Relaxed point defects in MgTiO3 (Ibca)

Each is one defect in a periodic cell, named by the atoms that it adds and removes. Nearby atoms may have rearranged, and its site needn't be the most stable one. Unless it was free, the lattice is the bulk crystal's, which may come from another functional.

One O vacancy (Mg16O47Ti16), relaxed in r2SCAN:
79
Lattice="0 9.3195 0 9.348 9.3195 0 0 18.6391 -9.4719" pbc="T T T"
Ti 7 32.958 -9.464
Ti 0.008 25.62 -9.176
Ti 4.667 30.257 -9.191
O 7.963 26.864 -8.553
O 1.392 24.413 -8.539
O 3.281 29.099 -8.518
O 5.974 31.543 -8.53
O 1.053 21.818 -8.392
O 5.662 24.81 -8.38
O 3.698 26.491 -8.383
O 8.378 29.468 -8.377
O 1.173 17.677 -8.104
O 8.177 24.263 -8.1
O 5.856 28.919 -8.117
Mg 4.401 18.643 -7.101
Mg 2.302 20.93 -7.097
Mg 7.003 20.969 -7.108
Mg 0.293 23.296 -7.109
Mg 4.986 23.323 -7.097
Mg 2.341 25.624 -7.111
Mg 7.021 25.639 -7.107
Mg 9.063 27.96 -7.111
O 1.164 19.591 -6.094
O 8.177 22.327 -6.104
O 3.492 24.217 -6.14
O 5.851 26.994 -6.099
O 0.985 15.463 -5.816
O 3.688 20.135 -5.824
O 5.649 21.814 -5.823
O 8.375 26.47 -5.821
O 1.391 12.865 -5.658
O 3.289 17.527 -5.654
O 7.955 19.739 -5.655
O 6.065 24.402 -5.657
Ti 4.682 16.308 -5.025
Ti 9.344 20.962 -5.022
Ti 2.334 14.306 -4.734
Ti 7.016 18.304 -4.737
Ti 2.335 18.965 -4.731
Ti 7.012 22.959 -4.737
Ti 0.002 16.304 -4.444
Ti 4.671 20.969 -4.442
O 3.281 12.872 -3.804
O 1.395 17.534 -3.813
O 6.065 19.737 -3.827
O 7.954 24.398 -3.819
O 3.691 15.458 -3.667
O 5.651 17.143 -3.651
O 8.361 21.808 -3.651
O 0.978 10.798 -3.65
O 3.504 10.284 -3.374
O 5.843 13.01 -3.372
O 1.17 14.947 -3.368
O 8.178 17.669 -3.368
Mg 0.284 9.314 -2.362
Mg 2.335 11.637 -2.365
Mg 7.014 11.651 -2.366
Mg 4.398 13.979 -2.359
Mg 9.05 13.98 -2.372
Mg 2.345 16.315 -2.372
Mg 7.013 16.31 -2.361
Mg 4.961 18.64 -2.37
O 3.509 8.364 -1.363
O 1.117 12.958 -1.417
O 5.846 14.954 -1.364
O 8.195 19.619 -1.363
O 0.991 7.827 -1.082
O 5.658 10.814 -1.118
O 8.371 15.468 -1.083
O 3.658 12.517 -1.045
O 3.296 5.785 -0.928
O 6.075 8.225 -0.927
O 1.406 10.406 -0.913
O 7.932 12.878 -0.895
Ti 0.009 2.341 -0.295
Ti 4.673 6.999 -0.289
Ti 2.293 4.354 -0.078
Ti 2.329 8.986 -0.002
Ti 7.021 9.655 -0.008
